Relaxed structures from a DFT study of these cases:
- MoO2Br2 adsorbed on a full inhibitor layer of acetic acid (bound by AcOH → C2H3O* + O* + ½ H2; 3.9 per nm²) on bare Mo(110)
- the reaction MoO2Br2 → MoO2Br* + Br* at a full inhibitor layer of acetic acid (bound by AcOH → C2H3O* + O* + ½ H2; 3.9 per nm²) on bare Mo(110)
- MoO2Br2 adsorbed on a full inhibitor layer of acetic acid (bound by AcOH → C2H3O* + O* + ½ H2; 3.9 per nm²), less one molecule per cell, on bare Mo(110)
- the reaction MoO2Br2 → MoO2Br* + Br* at a full inhibitor layer of acetic acid (bound by AcOH → C2H3O* + O* + ½ H2; 3.9 per nm²), less one molecule per cell, on bare Mo(110)

They can include metastable forms and reference structures, such as a clean host or a free molecule. Learned potentials proposed many of the starting structures, and made any amorphous part.

A slab (Br2C12H18Mo89O14), relaxed in r2SCAN+rVV10 with the first 44 atoms held:
135
Lattice="12.9631 0 0 -6.1003 11.8623 0 0 0 25" pbc="T T F"
Mo 6.482 0 6
Mo 9.15 0.539 6
Mo 11.819 1.078 6
Mo 1.525 1.618 6
Mo 4.194 2.157 6
Mo 6.863 2.696 6
Mo 9.532 3.235 6
Mo -0.762 3.774 6
Mo 1.906 4.314 6
Mo 4.575 4.853 6
Mo 7.244 5.392 6
Mo -3.05 5.931 6
Mo -0.381 6.47 6
Mo 2.288 7.01 6
Mo 4.957 7.549 6
Mo 7.625 8.088 6
Mo -2.669 8.627 6
Mo 0 9.166 6
Mo 2.669 9.706 6
Mo 5.338 10.245 6
Mo -4.957 10.784 6
Mo -2.288 11.323 6
Mo 0 0 8.223
Mo 2.669 0.539 8.223
Mo 5.338 1.078 8.223
Mo 8.007 1.618 8.223
Mo 10.676 2.157 8.223
Mo 0.381 2.696 8.223
Mo 3.05 3.235 8.223
Mo 5.719 3.774 8.223
Mo 8.388 4.314 8.223
Mo -1.906 4.853 8.223
Mo 0.763 5.392 8.223
Mo 3.431 5.931 8.223
Mo 6.1 6.47 8.223
Mo 8.769 7.01 8.223
Mo -1.525 7.549 8.223
Mo 1.144 8.088 8.223
Mo 3.813 8.627 8.223
Mo 6.482 9.166 8.223
Mo -3.813 9.706 8.223
Mo -1.144 10.245 8.223
Mo 1.525 10.784 8.223
Mo 4.194 11.323 8.223
Mo 1.537 1.625 10.445
Mo 9.901 5.943 10.423
Mo 2.299 7.008 10.387
Mo 0.024 9.16 10.411
Mo 2.682 9.716 10.437
Mo 5.314 10.26 10.436
Mo 0.403 11.836 10.412
Mo 9.151 0.569 10.469
Mo 11.833 1.088 10.465
Mo 4.205 2.163 10.453
Mo 6.866 2.72 10.452
Mo 9.526 3.249 10.475
Mo -0.752 3.772 10.459
Mo 1.894 4.318 10.455
Mo 4.591 4.84 10.478
Mo 7.25 5.408 10.494
Mo -0.384 6.492 10.456
Mo 4.976 7.562 10.479
Mo 7.638 8.113 10.459
Mo -2.643 8.664 10.523
Mo -4.933 10.792 10.454
Mo -2.282 11.335 10.503
Mo 0.001 0.133 12.536
Mo 5.383 1.147 12.621
Mo -1.851 4.983 12.619
Mo 0.81 5.396 12.582
Mo 3.464 6.004 12.612
Mo -1.499 7.619 12.642
Mo 1.28 8.064 12.624
Mo 3.887 8.625 12.614
Mo 1.456 10.741 12.617
Mo 2.657 0.631 12.703
Mo 7.958 1.598 12.679
Mo 10.67 2.216 12.677
Mo 2.982 3.234 12.675
Mo 5.712 3.779 12.738
Mo 8.434 4.285 12.746
Mo 6.175 6.528 12.703
Mo 8.849 7.074 12.694
Mo 6.542 9.294 12.66
Mo 4.196 11.306 12.713
Mo 0.279 2.781 12.796
Mo -3.869 9.8 12.805
Mo -1.154 10.324 12.752
O 8.686 0.036 13.806
O 4.567 7.15 13.812
O 9.145 2.725 13.889
O -0.414 4.362 13.873
O 4.04 4.422 13.936
O 4.948 9.801 13.852
O 11.42 0.684 14.072
O 9.601 5.565 14.114
O 1.785 6.48 14.084
O 7.374 7.666 14.103
O -0.258 8.594 14.108
C -2.332 6.499 14.244
C 0.707 9.589 14.224
C -0.408 1.459 14.295
C 7.9 8.95 14.346
C 4.55 1.708 14.421
O 3.221 1.918 14.376
O -3.521 11.227 14.391
C -2.368 10.555 14.483
Br 6.835 4.729 14.872
Mo 2.301 4.779 14.962
C 1.272 9.681 15.611
H 2.141 10.337 15.618
C 0.03 1.342 15.718
C -1.867 6.526 15.668
H 1.094 1.537 15.823
C 5.089 1.835 15.805
H -0.95 7.1 15.777
C 7.597 9.323 15.763
H 6.146 1.58 15.861
H -1.49 9.219 15.932
H 6.525 9.194 15.947
C -2.08 10.127 15.89
O 1.295 3.909 15.977
H -1.684 5.5 15.999
H 1.574 8.685 15.953
H -5.083 10.352 15.968
H 12.748 0.343 16.089
H 4.947 2.863 16.164
H -0.502 2.077 16.329
H -2.645 6.956 16.308
H 0.539 10.075 16.32
H -3.005 9.998 16.45
H -1.509 10.921 16.383
H 4.506 1.192 16.473
H 8.127 8.657 16.453
Br 3.698 5.92 16.687

A slab (Br2C10H15Mo89O12), relaxed in r2SCAN+rVV10 with the first 44 atoms held:
128
Lattice="12.9631 0 0 -6.1003 11.8623 0 0 0 22.5" pbc="T T F"
Mo 6.482 0 6
Mo 9.15 0.539 6
Mo 11.819 1.078 6
Mo 1.525 1.618 6
Mo 4.194 2.157 6
Mo 6.863 2.696 6
Mo 9.532 3.235 6
Mo -0.762 3.774 6
Mo 1.906 4.314 6
Mo 4.575 4.853 6
Mo 7.244 5.392 6
Mo -3.05 5.931 6
Mo -0.381 6.47 6
Mo 2.288 7.01 6
Mo 4.957 7.549 6
Mo 7.625 8.088 6
Mo -2.669 8.627 6
Mo 0 9.166 6
Mo 2.669 9.706 6
Mo 5.338 10.245 6
Mo -4.957 10.784 6
Mo -2.288 11.323 6
Mo 0 0 8.223
Mo 2.669 0.539 8.223
Mo 5.338 1.078 8.223
Mo 8.007 1.618 8.223
Mo 10.676 2.157 8.223
Mo 0.381 2.696 8.223
Mo 3.05 3.235 8.223
Mo 5.719 3.774 8.223
Mo 8.388 4.314 8.223
Mo -1.906 4.853 8.223
Mo 0.763 5.392 8.223
Mo 3.431 5.931 8.223
Mo 6.1 6.47 8.223
Mo 8.769 7.01 8.223
Mo -1.525 7.549 8.223
Mo 1.144 8.088 8.223
Mo 3.813 8.627 8.223
Mo 6.482 9.166 8.223
Mo -3.813 9.706 8.223
Mo -1.144 10.245 8.223
Mo 1.525 10.784 8.223
Mo 4.194 11.323 8.223
Mo 1.886 4.332 10.444
Mo 4.592 4.843 10.44
Mo 9.881 5.93 10.448
Mo 0.024 9.158 10.377
Mo 5.344 10.269 10.429
Mo 0.392 11.836 10.39
Mo 9.155 0.545 10.501
Mo 11.848 1.072 10.465
Mo 1.54 1.628 10.457
Mo 4.175 2.167 10.461
Mo 6.852 2.705 10.459
Mo 9.516 3.247 10.508
Mo -0.756 3.758 10.456
Mo 7.258 5.406 10.463
Mo -0.397 6.462 10.462
Mo 2.319 7.026 10.475
Mo 4.98 7.537 10.486
Mo 7.609 8.113 10.479
Mo -2.648 8.628 10.489
Mo 2.677 9.715 10.469
Mo -4.901 10.786 10.453
Mo -2.276 11.339 10.483
Mo 0.023 0.071 12.564
Mo 5.422 1.055 12.634
Mo 10.628 2.257 12.649
Mo 3.081 3.267 12.606
Mo 5.743 3.797 12.619
Mo 0.776 5.423 12.581
Mo -1.503 7.609 12.598
Mo 1.085 8.054 12.641
Mo 6.593 9.222 12.615
Mo -1.119 10.262 12.638
Mo 1.503 10.703 12.649
Mo 7.955 1.532 12.7
Mo 0.228 2.773 12.718
Mo 8.384 4.272 12.708
Mo -1.859 4.924 12.669
Mo 3.396 5.887 12.666
Mo 6.014 6.459 12.683
Mo 8.84 7.03 12.745
Mo 3.944 8.794 12.672
Mo -3.868 9.774 12.731
Mo 4.264 11.342 12.708
Mo 2.67 0.599 12.752
O 8.76 0.017 13.821
O 9.085 2.747 13.876
O -0.278 4.358 13.901
O 1.867 6.588 13.859
O 4.445 7.115 13.928
O 2.248 9.188 13.91
C 4.62 2.335 14.102
O 7.021 7.721 14.091
O 11.567 0.425 14.202
C -0.537 1.489 14.247
O 9.434 5.486 14.219
C -2.478 6.405 14.18
O 3.264 2.054 14.294
C 8.136 8.56 14.268
C -2.04 11.02 14.34
O -3.4 11.104 14.375
H 5.978 3.863 14.917
C 5.27 3.063 15.247
Mo 3.288 8.13 15.342
C -1.907 6.716 15.526
H -1.26 7.598 15.489
C -0.047 1.771 15.633
H 0.74 2.525 15.635
H -0.341 11.337 15.643
C 8.342 8.788 15.734
C -1.428 11.291 15.683
H 5.889 2.385 15.843
H 4.524 3.559 15.87
H -1.286 5.878 15.859
H -3.641 9.207 15.944
O 4.355 9.187 16.037
H 4.264 0.355 16.102
H 0.338 0.851 16.084
H 7.581 9.482 16.105
H -0.881 2.133 16.244
H -2.698 6.884 16.259
H 8.216 7.845 16.273
H -1.703 10.476 16.363
Br 1.197 8.56 16.635
Br 3.639 6.043 16.651

A slab (Br2C10H15Mo89O12), relaxed in r2SCAN+rVV10 with the first 44 atoms held:
128
Lattice="12.9631 0 0 -6.1003 11.8623 0 0 0 22.5" pbc="T T F"
Mo 6.482 0 6
Mo 9.15 0.539 6
Mo 11.819 1.078 6
Mo 1.525 1.618 6
Mo 4.194 2.157 6
Mo 6.863 2.696 6
Mo 9.532 3.235 6
Mo -0.762 3.774 6
Mo 1.906 4.314 6
Mo 4.575 4.853 6
Mo 7.244 5.392 6
Mo -3.05 5.931 6
Mo -0.381 6.47 6
Mo 2.288 7.01 6
Mo 4.957 7.549 6
Mo 7.625 8.088 6
Mo -2.669 8.627 6
Mo 0 9.166 6
Mo 2.669 9.706 6
Mo 5.338 10.245 6
Mo -4.957 10.784 6
Mo -2.288 11.323 6
Mo 0 0 8.223
Mo 2.669 0.539 8.223
Mo 5.338 1.078 8.223
Mo 8.007 1.618 8.223
Mo 10.676 2.157 8.223
Mo 0.381 2.696 8.223
Mo 3.05 3.235 8.223
Mo 5.719 3.774 8.223
Mo 8.388 4.314 8.223
Mo -1.906 4.853 8.223
Mo 0.763 5.392 8.223
Mo 3.431 5.931 8.223
Mo 6.1 6.47 8.223
Mo 8.769 7.01 8.223
Mo -1.525 7.549 8.223
Mo 1.144 8.088 8.223
Mo 3.813 8.627 8.223
Mo 6.482 9.166 8.223
Mo -3.813 9.706 8.223
Mo -1.144 10.245 8.223
Mo 1.525 10.784 8.223
Mo 4.194 11.323 8.223
Mo 1.539 1.628 10.449
Mo 1.888 4.331 10.423
Mo 4.597 4.844 10.424
Mo 9.896 5.927 10.445
Mo 2.318 7.014 10.441
Mo 0.026 9.155 10.379
Mo 0.388 11.835 10.419
Mo 9.14 0.554 10.485
Mo 11.828 1.077 10.478
Mo 4.183 2.164 10.458
Mo 6.852 2.709 10.457
Mo 9.512 3.25 10.512
Mo -0.763 3.76 10.458
Mo 7.259 5.415 10.467
Mo -0.383 6.484 10.46
Mo 4.986 7.549 10.489
Mo 7.627 8.105 10.454
Mo -2.653 8.636 10.483
Mo 2.673 9.712 10.48
Mo 5.327 10.261 10.458
Mo -4.916 10.788 10.474
Mo -2.281 11.336 10.491
Mo 0.029 0.143 12.57
Mo 3.078 3.275 12.591
Mo 5.738 3.798 12.614
Mo 0.773 5.438 12.55
Mo 3.406 5.881 12.624
Mo 6.042 6.46 12.644
Mo -1.523 7.607 12.594
Mo 3.879 8.648 12.644
Mo -1.134 10.271 12.637
Mo 1.488 10.718 12.624
Mo 5.39 1.093 12.652
Mo 7.961 1.561 12.691
Mo 10.683 2.198 12.694
Mo 0.281 2.812 12.704
Mo 8.429 4.234 12.687
Mo -1.841 4.932 12.656
Mo 8.822 7.067 12.737
Mo 1.117 8.087 12.677
Mo 6.581 9.259 12.681
Mo -3.896 9.787 12.747
Mo 2.676 0.631 12.761
Mo 4.219 11.267 12.764
O 8.711 0.022 13.819
O 9.096 2.726 13.887
O -0.271 4.382 13.887
O 1.869 6.518 13.871
O 5.021 9.789 13.871
O 4.456 7.044 13.996
C 4.617 2.423 14.125
O 7.151 7.606 14.092
O 11.486 0.615 14.15
C -0.494 1.574 14.241
O 9.48 5.481 14.172
C -2.473 6.446 14.175
O 3.264 2.111 14.304
C 8.111 8.611 14.297
C -2.046 11.119 14.316
O -3.423 11.12 14.359
H 5.963 3.964 14.919
Br 1.137 9.308 15.073
C 5.205 3.218 15.262
Mo 3.17 7.684 15.342
C -1.942 6.729 15.546
C -0.039 1.809 15.645
H -1.352 7.65 15.556
H -0.427 11.73 15.627
H 0.793 2.513 15.674
C -1.49 11.497 15.663
H 4.427 3.769 15.798
C 8.274 8.842 15.768
H -1.28 5.912 15.854
H 5.759 2.573 15.952
H -3.778 9.391 15.992
H 4.055 0.486 16.07
H 0.276 0.863 16.098
H 7.42 9.423 16.133
H -0.866 2.218 16.235
H -2.754 6.818 16.271
H 8.27 7.888 16.3
H -1.632 10.653 16.349
O 4.095 8.615 16.362
Br 1.896 6.251 16.927

A slab (Br2C10H15Mo89O12), relaxed in r2SCAN+rVV10 with the first 44 atoms held:
128
Lattice="12.9631 0 0 -6.1003 11.8623 0 0 0 22.5" pbc="T T F"
Mo 6.482 0 6
Mo 9.15 0.539 6
Mo 11.819 1.078 6
Mo 1.525 1.618 6
Mo 4.194 2.157 6
Mo 6.863 2.696 6
Mo 9.532 3.235 6
Mo -0.762 3.774 6
Mo 1.906 4.314 6
Mo 4.575 4.853 6
Mo 7.244 5.392 6
Mo -3.05 5.931 6
Mo -0.381 6.47 6
Mo 2.288 7.01 6
Mo 4.957 7.549 6
Mo 7.625 8.088 6
Mo -2.669 8.627 6
Mo 0 9.166 6
Mo 2.669 9.706 6
Mo 5.338 10.245 6
Mo -4.957 10.784 6
Mo -2.288 11.323 6
Mo 0 0 8.223
Mo 2.669 0.539 8.223
Mo 5.338 1.078 8.223
Mo 8.007 1.618 8.223
Mo 10.676 2.157 8.223
Mo 0.381 2.696 8.223
Mo 3.05 3.235 8.223
Mo 5.719 3.774 8.223
Mo 8.388 4.314 8.223
Mo -1.906 4.853 8.223
Mo 0.763 5.392 8.223
Mo 3.431 5.931 8.223
Mo 6.1 6.47 8.223
Mo 8.769 7.01 8.223
Mo -1.525 7.549 8.223
Mo 1.144 8.088 8.223
Mo 3.813 8.627 8.223
Mo 6.482 9.166 8.223
Mo -3.813 9.706 8.223
Mo -1.144 10.245 8.223
Mo 1.525 10.784 8.223
Mo 4.194 11.323 8.223
Mo 1.888 4.333 10.441
Mo 4.592 4.844 10.438
Mo 0.022 9.157 10.376
Mo 5.342 10.267 10.429
Mo 0.392 11.837 10.391
Mo 9.157 0.546 10.501
Mo 11.848 1.074 10.466
Mo 1.541 1.629 10.455
Mo 4.177 2.168 10.46
Mo 6.852 2.704 10.457
Mo 9.516 3.249 10.51
Mo -0.757 3.76 10.458
Mo 7.257 5.406 10.463
Mo 9.885 5.932 10.452
Mo -0.397 6.464 10.461
Mo 2.321 7.027 10.474
Mo 4.979 7.537 10.485
Mo 7.611 8.113 10.477
Mo -2.65 8.63 10.489
Mo 2.678 9.714 10.47
Mo -4.903 10.787 10.456
Mo -2.278 11.339 10.483
Mo 0.016 0.076 12.565
Mo 5.421 1.05 12.632
Mo 3.079 3.27 12.605
Mo 5.743 3.795 12.621
Mo 0.779 5.427 12.58
Mo -1.505 7.609 12.601
Mo 1.085 8.056 12.64
Mo 6.587 9.23 12.606
Mo -1.113 10.26 12.638
Mo 1.498 10.701 12.649
Mo 7.961 1.533 12.697
Mo 10.64 2.252 12.661
Mo 0.245 2.78 12.711
Mo 8.391 4.261 12.7
Mo -1.855 4.927 12.672
Mo 3.399 5.887 12.663
Mo 6.02 6.468 12.678
Mo 8.831 7.033 12.741
Mo 3.943 8.785 12.678
Mo -3.864 9.773 12.739
Mo 4.26 11.341 12.7
Mo 2.668 0.605 12.755
O 8.759 0.011 13.817
O 9.088 2.742 13.878
O -0.275 4.363 13.899
O 1.873 6.593 13.861
O 4.457 7.104 13.933
O 2.248 9.191 13.909
C 4.634 2.347 14.094
O 7.083 7.684 14.08
O 11.543 0.474 14.19
C -0.53 1.514 14.242
O 9.439 5.483 14.21
C -2.484 6.414 14.18
O 3.278 2.069 14.295
C 8.114 8.616 14.277
C -2.018 11.047 14.334
O -3.382 11.111 14.371
H 5.981 3.909 14.869
C 5.294 3.093 15.22
Mo 3.272 8.11 15.338
C -1.929 6.738 15.529
H -1.287 7.624 15.49
C -0.053 1.793 15.633
H 0.762 2.517 15.638
H -0.328 11.4 15.641
C 8.282 8.844 15.749
C -1.415 11.332 15.679
H 5.943 2.437 15.808
H 4.554 3.585 15.853
H -1.305 5.907 15.876
O 4.343 9.165 16.031
H -3.74 9.333 15.98
H 4.258 0.386 16.099
H 0.291 0.864 16.098
H 7.463 9.476 16.11
H -0.88 2.194 16.228
H -2.728 6.909 16.252
H 8.212 7.89 16.278
H -1.672 10.509 16.356
Br 1.18 8.554 16.627
Br 3.609 6.029 16.659

A slab (Br2C10H15Mo89O12, net moment 1 μB), relaxed in r2SCAN+rVV10 with the first 44 atoms held:
128
Lattice="12.9631 0 0 -6.1003 11.8623 0 0 0 22.5" pbc="T T F"
Mo 6.482 0 6
Mo 9.15 0.539 6
Mo 11.819 1.078 6
Mo 1.525 1.618 6
Mo 4.194 2.157 6
Mo 6.863 2.696 6
Mo 9.532 3.235 6
Mo -0.762 3.774 6
Mo 1.906 4.314 6
Mo 4.575 4.853 6
Mo 7.244 5.392 6
Mo -3.05 5.931 6
Mo -0.381 6.47 6
Mo 2.288 7.01 6
Mo 4.957 7.549 6
Mo 7.625 8.088 6
Mo -2.669 8.627 6
Mo 0 9.166 6
Mo 2.669 9.706 6
Mo 5.338 10.245 6
Mo -4.957 10.784 6
Mo -2.288 11.323 6
Mo 0 0 8.223
Mo 2.669 0.539 8.223
Mo 5.338 1.078 8.223
Mo 8.007 1.618 8.223
Mo 10.676 2.157 8.223
Mo 0.381 2.696 8.223
Mo 3.05 3.235 8.223
Mo 5.719 3.774 8.223
Mo 8.388 4.314 8.223
Mo -1.906 4.853 8.223
Mo 0.763 5.392 8.223
Mo 3.431 5.931 8.223
Mo 6.1 6.47 8.223
Mo 8.769 7.01 8.223
Mo -1.525 7.549 8.223
Mo 1.144 8.088 8.223
Mo 3.813 8.627 8.223
Mo 6.482 9.166 8.223
Mo -3.813 9.706 8.223
Mo -1.144 10.245 8.223
Mo 1.525 10.784 8.223
Mo 4.194 11.323 8.223
Mo 1.539 1.63 10.448
Mo 1.887 4.334 10.424
Mo 4.596 4.846 10.426
Mo 9.897 5.926 10.446
Mo 2.319 7.013 10.439
Mo 0.025 9.153 10.379
Mo 0.389 11.833 10.42
Mo 9.139 0.553 10.488
Mo 11.827 1.079 10.476
Mo 4.185 2.166 10.457
Mo 6.853 2.707 10.457
Mo 9.512 3.248 10.51
Mo -0.764 3.761 10.461
Mo 7.263 5.412 10.462
Mo -0.383 6.487 10.463
Mo 4.99 7.544 10.486
Mo 7.629 8.102 10.454
Mo -2.653 8.636 10.483
Mo 2.672 9.712 10.477
Mo 5.328 10.26 10.456
Mo -4.916 10.79 10.475
Mo -2.28 11.337 10.492
Mo 0.023 0.145 12.568
Mo 5.384 1.088 12.646
Mo 3.071 3.276 12.59
Mo 5.741 3.797 12.617
Mo 0.768 5.445 12.555
Mo 3.396 5.893 12.631
Mo -1.529 7.602 12.596
Mo 3.894 8.639 12.636
Mo -1.14 10.269 12.635
Mo 1.478 10.721 12.621
Mo 7.963 1.559 12.691
Mo 10.687 2.19 12.7
Mo 0.285 2.814 12.702
Mo 8.437 4.226 12.681
Mo -1.845 4.93 12.653
Mo 6.024 6.471 12.654
Mo 8.807 7.074 12.734
Mo 1.132 8.097 12.681
Mo 6.583 9.266 12.678
Mo -3.896 9.794 12.749
Mo 2.671 0.645 12.764
Mo 4.215 11.269 12.763
O 8.699 0.002 13.824
O 9.093 2.72 13.891
O -0.275 4.382 13.884
O 1.851 6.539 13.875
O 5.021 9.789 13.865
O 4.471 7.035 13.99
C 4.63 2.416 14.116
O 7.161 7.609 14.093
O 11.474 0.623 14.151
C -0.495 1.574 14.24
O 9.472 5.48 14.159
C -2.481 6.445 14.175
O 3.274 2.13 14.311
C 8.112 8.621 14.299
C -2.051 11.138 14.309
O -3.43 11.134 14.354
H 5.992 3.988 14.838
Br 0.931 9.228 15.141
C 5.259 3.224 15.217
Mo 3.146 7.823 15.292
C -0.04 1.815 15.643
C -1.971 6.717 15.557
H -1.437 7.668 15.6
H -0.436 11.756 15.624
H 0.807 2.501 15.668
C -1.5 11.526 15.655
H 4.506 3.776 15.787
H -1.269 5.926 15.843
C 8.283 8.851 15.77
H 5.866 2.594 15.876
H -3.76 9.384 15.991
H 4.045 0.519 16.051
H 0.251 0.868 16.108
H 7.44 9.448 16.136
H -0.861 2.249 16.224
H -2.792 6.735 16.277
H 8.263 7.897 16.303
O 3.907 8.88 16.324
H -1.648 10.689 16.348
Br 2.732 5.796 16.709

A slab (Br2C10H15Mo89O12), relaxed in r2SCAN+rVV10 with the first 44 atoms held:
128
Lattice="12.9631 0 0 -6.1003 11.8623 0 0 0 22.5" pbc="T T F"
Mo 6.482 0 6
Mo 9.15 0.539 6
Mo 11.819 1.078 6
Mo 1.525 1.618 6
Mo 4.194 2.157 6
Mo 6.863 2.696 6
Mo 9.532 3.235 6
Mo -0.762 3.774 6
Mo 1.906 4.314 6
Mo 4.575 4.853 6
Mo 7.244 5.392 6
Mo -3.05 5.931 6
Mo -0.381 6.47 6
Mo 2.288 7.01 6
Mo 4.957 7.549 6
Mo 7.625 8.088 6
Mo -2.669 8.627 6
Mo 0 9.166 6
Mo 2.669 9.706 6
Mo 5.338 10.245 6
Mo -4.957 10.784 6
Mo -2.288 11.323 6
Mo 0 0 8.223
Mo 2.669 0.539 8.223
Mo 5.338 1.078 8.223
Mo 8.007 1.618 8.223
Mo 10.676 2.157 8.223
Mo 0.381 2.696 8.223
Mo 3.05 3.235 8.223
Mo 5.719 3.774 8.223
Mo 8.388 4.314 8.223
Mo -1.906 4.853 8.223
Mo 0.763 5.392 8.223
Mo 3.431 5.931 8.223
Mo 6.1 6.47 8.223
Mo 8.769 7.01 8.223
Mo -1.525 7.549 8.223
Mo 1.144 8.088 8.223
Mo 3.813 8.627 8.223
Mo 6.482 9.166 8.223
Mo -3.813 9.706 8.223
Mo -1.144 10.245 8.223
Mo 1.525 10.784 8.223
Mo 4.194 11.323 8.223
Mo 1.543 1.625 10.44
Mo -0.748 3.752 10.409
Mo 1.891 4.326 10.407
Mo 4.598 4.847 10.42
Mo 9.878 5.928 10.439
Mo 0.021 9.131 10.409
Mo 0.38 11.823 10.419
Mo 9.145 0.567 10.478
Mo 11.831 1.08 10.468
Mo 4.18 2.159 10.465
Mo 6.856 2.702 10.47
Mo 9.526 3.245 10.495
Mo 7.263 5.404 10.464
Mo -0.387 6.483 10.459
Mo 2.326 7.019 10.45
Mo 4.986 7.551 10.491
Mo 7.625 8.11 10.489
Mo -2.65 8.64 10.497
Mo 2.687 9.717 10.46
Mo 5.342 10.263 10.46
Mo -4.921 10.799 10.476
Mo -2.274 11.341 10.509
Mo 0.759 5.426 12.537
Mo 0.025 0.165 12.605
Mo 3.063 3.283 12.567
Mo 5.716 3.801 12.614
Mo 3.385 5.893 12.641
Mo 6.037 6.464 12.64
Mo -1.58 7.499 12.599
Mo 3.85 8.635 12.641
Mo 1.503 10.712 12.573
Mo 5.344 1.043 12.667
Mo 7.951 1.559 12.684
Mo 10.653 2.237 12.688
Mo 0.294 2.801 12.676
Mo 8.368 4.265 12.719
Mo -1.862 4.914 12.675
Mo 1.207 8.097 12.723
Mo 6.548 9.352 12.697
Mo -3.859 9.755 12.707
Mo -0.981 10.186 12.723
Mo 2.615 0.651 12.774
Mo 8.83 6.973 12.753
Mo 4.24 11.263 12.753
O 1.847 6.501 13.831
O 4.499 7.061 13.806
O 9.067 2.711 13.891
O -0.224 4.35 13.877
O 2.515 11.838 13.95
O 7.142 7.706 14.007
O 11.42 0.653 14.136
C 4.564 2.447 14.095
O 4.909 9.742 14.098
C -0.558 1.615 14.239
O -3.095 11.087 14.236
C -1.725 11.472 14.218
O 3.203 2.184 14.317
C 8.165 8.635 14.261
C -2.807 5.528 14.416
O 8.801 5.554 14.379
H 5.941 4.035 14.798
Br -0.628 8.491 14.775
Mo 3.329 10.425 15.112
C 5.208 3.271 15.182
C -1.277 11.753 15.622
H 5.873 0.191 15.652
C -0.199 1.902 15.661
H 0.643 2.591 15.72
H 4.456 3.829 15.745
C 8.329 8.836 15.734
C -2.26 5.692 15.796
H -1.173 5.67 15.8
H 5.813 2.654 15.852
H -3.779 9.474 15.946
H 4.207 0.672 16.077
H 7.428 9.302 16.149
H 0.059 0.967 16.17
H -1.059 2.342 16.176
H 8.451 7.867 16.228
H -1.389 10.848 16.229
H -2.617 6.609 16.272
Br 2.593 8.422 16.299
H 10.327 4.848 16.387
O 3.788 11.447 16.366

A slab (Br2C10H15Mo89O12), relaxed in r2SCAN+rVV10 with the first 44 atoms held:
128
Lattice="12.9631 0 0 -6.1003 11.8623 0 0 0 22.5" pbc="T T F"
Mo 6.482 0 6
Mo 9.15 0.539 6
Mo 11.819 1.078 6
Mo 1.525 1.618 6
Mo 4.194 2.157 6
Mo 6.863 2.696 6
Mo 9.532 3.235 6
Mo -0.762 3.774 6
Mo 1.906 4.314 6
Mo 4.575 4.853 6
Mo 7.244 5.392 6
Mo -3.05 5.931 6
Mo -0.381 6.47 6
Mo 2.288 7.01 6
Mo 4.957 7.549 6
Mo 7.625 8.088 6
Mo -2.669 8.627 6
Mo 0 9.166 6
Mo 2.669 9.706 6
Mo 5.338 10.245 6
Mo -4.957 10.784 6
Mo -2.288 11.323 6
Mo 0 0 8.223
Mo 2.669 0.539 8.223
Mo 5.338 1.078 8.223
Mo 8.007 1.618 8.223
Mo 10.676 2.157 8.223
Mo 0.381 2.696 8.223
Mo 3.05 3.235 8.223
Mo 5.719 3.774 8.223
Mo 8.388 4.314 8.223
Mo -1.906 4.853 8.223
Mo 0.763 5.392 8.223
Mo 3.431 5.931 8.223
Mo 6.1 6.47 8.223
Mo 8.769 7.01 8.223
Mo -1.525 7.549 8.223
Mo 1.144 8.088 8.223
Mo 3.813 8.627 8.223
Mo 6.482 9.166 8.223
Mo -3.813 9.706 8.223
Mo -1.144 10.245 8.223
Mo 1.525 10.784 8.223
Mo 4.194 11.323 8.223
Mo 1.537 1.627 10.435
Mo -0.754 3.753 10.412
Mo 1.884 4.331 10.41
Mo 4.601 4.846 10.419
Mo 9.879 5.929 10.441
Mo 2.329 7.015 10.438
Mo 0.035 9.16 10.439
Mo 5.35 10.258 10.448
Mo 0.374 11.808 10.413
Mo 9.132 0.549 10.467
Mo 11.834 1.076 10.458
Mo 4.175 2.159 10.463
Mo 6.853 2.694 10.481
Mo 9.537 3.249 10.483
Mo 7.266 5.403 10.469
Mo -0.389 6.49 10.462
Mo 4.986 7.55 10.485
Mo 7.629 8.107 10.489
Mo -2.65 8.636 10.497
Mo 2.692 9.716 10.453
Mo -4.918 10.793 10.475
Mo -2.284 11.343 10.499
Mo 0.746 5.435 12.547
Mo 0.043 0.156 12.6
Mo 7.925 1.566 12.588
Mo 3.053 3.298 12.566
Mo 5.688 3.811 12.618
Mo 3.382 5.897 12.636
Mo 6.044 6.463 12.638
Mo -1.597 7.492 12.616
Mo 3.849 8.628 12.645
Mo 5.339 1.033 12.67
Mo 10.599 2.182 12.687
Mo 0.276 2.792 12.672
Mo 8.365 4.286 12.717
Mo -1.866 4.911 12.672
Mo 1.226 8.119 12.66
Mo 6.551 9.346 12.695
Mo -3.859 9.766 12.705
Mo -1.007 10.178 12.683
Mo 4.252 11.252 12.686
Mo 2.603 0.663 12.766
Mo 8.826 6.978 12.759
Mo 1.6 10.828 12.755
O 1.844 6.524 13.807
O 4.509 7.06 13.8
O 9.002 2.666 13.869
O -0.234 4.337 13.872
O 7.129 7.717 14.014
O 11.397 0.65 14.077
C 4.553 2.445 14.088
O 4.853 9.78 14.052
C -0.553 1.581 14.224
O -3.109 11.093 14.223
C -1.736 11.463 14.21
O 3.187 2.181 14.304
C 8.171 8.629 14.26
C -2.801 5.562 14.407
O 8.803 5.557 14.381
Br -0.504 8.518 14.728
H 5.932 4.026 14.802
O 1.545 10.825 14.779
C 5.193 3.264 15.181
Mo 3.249 10.371 15.184
C -1.308 11.741 15.619
H 5.836 0.184 15.671
C -0.22 1.844 15.656
H 0.652 2.492 15.736
H 4.442 3.824 15.744
C 8.344 8.832 15.733
H 5.796 2.642 15.848
H -1.16 5.732 15.78
C -2.247 5.758 15.781
H -3.743 9.442 15.942
H 4.152 0.65 16.058
H 7.46 9.33 16.145
H -0.022 0.899 16.172
H -1.07 2.326 16.15
H -2.594 6.69 16.236
H 8.433 7.862 16.23
H -1.425 10.834 16.223
O 3.906 11.555 16.185
H 10.34 4.933 16.398
Br 3.182 8.286 16.451
